Relaxed structures: Fm-3m TaC(100) on P63/mmc Zr(10-11)

6 cells of TaC(100) on 3 of Zr(10-11), with [01-1] along [2-1-1-3]; the film is strained by +0.5% and −5.0% in the plane and +0.7% along its normal. The learned potential PET-MAD placed the film on the substrate, for up to three pairs of terminations. DFT then relaxed up to 6 Å on each side of the interface, with the rest of the substrate held and the rest of the film rigid, and the same atoms of each slab alone.

The interface (36 C, 36 Ta and 30 Zr atoms), relaxed in r2SCAN+rVV10:
102
Lattice="1.6182 5.8546 0 -9.709 0 0 0 0 38.4" pbc="T T F"
Zr -6.479 1.281 7.399
Zr -3.242 1.281 7.399
Zr -0.006 1.281 7.399
Zr -6.483 4.511 7.788
Zr -3.246 4.511 7.788
Zr -0.01 4.511 7.788
Zr -8.083 2.523 9.67
Zr -4.847 2.523 9.67
Zr -1.61 2.523 9.67
Zr -8.092 5.689 10.162
Zr -4.856 5.689 10.162
Zr -1.62 5.689 10.162
Zr -6.473 3.852 12.193
Zr -3.236 3.852 12.193
Zr 0 3.852 12.193
Zr -8.091 1.148 12.603
Zr -4.854 1.148 12.603
Zr -1.618 1.148 12.603
Zr -8.14 5.204 14.646
Zr -1.661 5.179 14.681
Zr -4.934 5.25 14.775
Zr 0.045 2.462 14.941
Zr -3.204 2.438 14.975
Zr -6.358 2.498 15.061
Zr -4.865 0.584 17.345
Zr -1.595 0.842 17.256
Zr -0.957 3.803 17.349
Zr -8.095 1.365 17.424
Zr -4.185 3.574 17.479
Zr -7.34 4.351 17.465
C -1.19 2.419 19.258
C -0.403 5.366 19.28
C -4.971 0.516 19.682
C -7.978 1.457 19.707
C -4.171 3.444 19.734
C -7.175 4.384 19.726
Ta -0.149 0.471 19.915
Ta -3.085 1.517 19.88
Ta -6.078 2.439 19.88
Ta 0.647 3.4 19.915
Ta -2.288 4.455 19.902
Ta -5.26 5.375 19.876
Ta -4.985 0.5 22.014
C -0.139 0.497 22.043
Ta -7.969 1.478 22.023
C -3.108 1.48 22.02
Ta -1.217 2.448 22.046
C -6.071 2.451 22.016
Ta -4.175 3.427 22.018
C 0.673 3.422 22.046
Ta -7.16 4.406 22.027
C -2.299 4.406 22.043
C -5.262 5.378 22.022
Ta -0.41 5.376 22.036
Ta -0.133 0.497 24.233
Ta -3.111 1.473 24.232
Ta -6.071 2.448 24.246
Ta 0.674 3.424 24.237
Ta -2.302 4.404 24.237
Ta -5.261 5.378 24.249
C -4.995 0.501 24.273
C -7.957 1.472 24.277
C -1.219 2.451 24.259
C -4.187 3.427 24.277
C -7.147 4.399 24.278
C -0.409 5.378 24.259
Ta -4.993 0.498 26.497
C -0.139 0.498 26.497
Ta -7.96 1.474 26.497
C -3.106 1.474 26.497
C -6.072 2.45 26.497
Ta -1.218 2.45 26.497
Ta -4.184 3.426 26.497
C 0.67 3.426 26.497
Ta -7.151 4.402 26.497
C -2.296 4.402 26.497
C -5.263 5.377 26.497
Ta -0.409 5.377 26.497
Ta -0.14 0.501 28.68
Ta -3.107 1.477 28.68
Ta -6.074 2.453 28.68
Ta 0.669 3.428 28.68
Ta -2.298 4.404 28.68
Ta -5.265 5.38 28.68
C -4.995 0.5 28.765
C -7.962 1.476 28.765
C -1.22 2.451 28.765
C -4.186 3.427 28.765
C -7.153 4.403 28.765
C -0.411 5.379 28.765
Ta -4.993 0.505 30.835
Ta -7.959 1.48 30.835
Ta -1.217 2.456 30.835
Ta -4.184 3.432 30.835
Ta -7.15 4.408 30.835
Ta -0.408 5.383 30.835
C -0.138 0.504 31.085
C -3.105 1.48 31.085
C -6.071 2.456 31.085
C 0.671 3.432 31.085
C -2.296 4.407 31.085
C -5.262 5.383 31.085

The strained slab of Fm-3m TaC(100) alone (36 C and 36 Ta atoms), relaxed in r2SCAN+rVV10:
72
Lattice="1.6182 5.8546 0 -9.709 0 0 0 0 25.6" pbc="T T F"
C -5.039 0.437 7.099
C -8.005 1.413 7.099
C -1.263 2.388 7.099
C -4.23 3.364 7.098
C -7.196 4.34 7.099
C -0.454 5.316 7.099
Ta -0.184 0.436 7.332
Ta -3.151 1.413 7.332
Ta -6.117 2.388 7.332
Ta 0.625 3.364 7.332
Ta -2.341 4.34 7.331
Ta -5.308 5.315 7.332
C -0.183 0.436 9.413
C -3.15 1.412 9.413
C -6.117 2.388 9.413
C 0.626 3.364 9.413
C -2.341 4.339 9.413
C -5.308 5.315 9.413
Ta -5.038 0.436 9.492
Ta -8.005 1.412 9.492
Ta -1.262 2.388 9.492
Ta -4.229 3.363 9.492
Ta -7.195 4.339 9.492
Ta -0.453 5.315 9.492
Ta -0.183 0.433 11.637
Ta -3.15 1.408 11.637
Ta -6.116 2.384 11.637
Ta 0.626 3.36 11.637
Ta -2.341 4.335 11.637
Ta -5.307 5.311 11.637
C -5.037 0.433 11.71
C -8.004 1.409 11.71
C -1.262 2.384 11.71
C -4.229 3.36 11.709
C -7.195 4.336 11.71
C -0.453 5.311 11.71
Ta -5.038 0.435 13.919
C -0.184 0.435 13.919
Ta -8.005 1.411 13.919
C -3.15 1.411 13.919
C -6.117 2.386 13.919
Ta -1.262 2.386 13.919
Ta -4.229 3.362 13.919
C 0.625 3.362 13.919
Ta -7.196 4.338 13.919
C -2.341 4.338 13.919
C -5.308 5.314 13.919
Ta -0.453 5.314 13.919
Ta -0.185 0.437 16.102
Ta -3.152 1.413 16.102
Ta -6.119 2.389 16.102
Ta 0.624 3.365 16.102
Ta -2.343 4.34 16.102
Ta -5.309 5.316 16.102
C -5.04 0.436 16.187
C -8.007 1.412 16.187
C -1.265 2.388 16.187
C -4.231 3.364 16.187
C -7.198 4.339 16.187
C -0.455 5.315 16.187
Ta -5.037 0.441 18.257
Ta -8.004 1.417 18.257
Ta -1.262 2.392 18.257
Ta -4.228 3.368 18.257
Ta -7.195 4.344 18.257
Ta -0.453 5.32 18.257
C -0.183 0.441 18.508
C -3.15 1.416 18.508
C -6.116 2.392 18.508
C 0.626 3.368 18.508
C -2.34 4.344 18.508
C -5.307 5.319 18.508
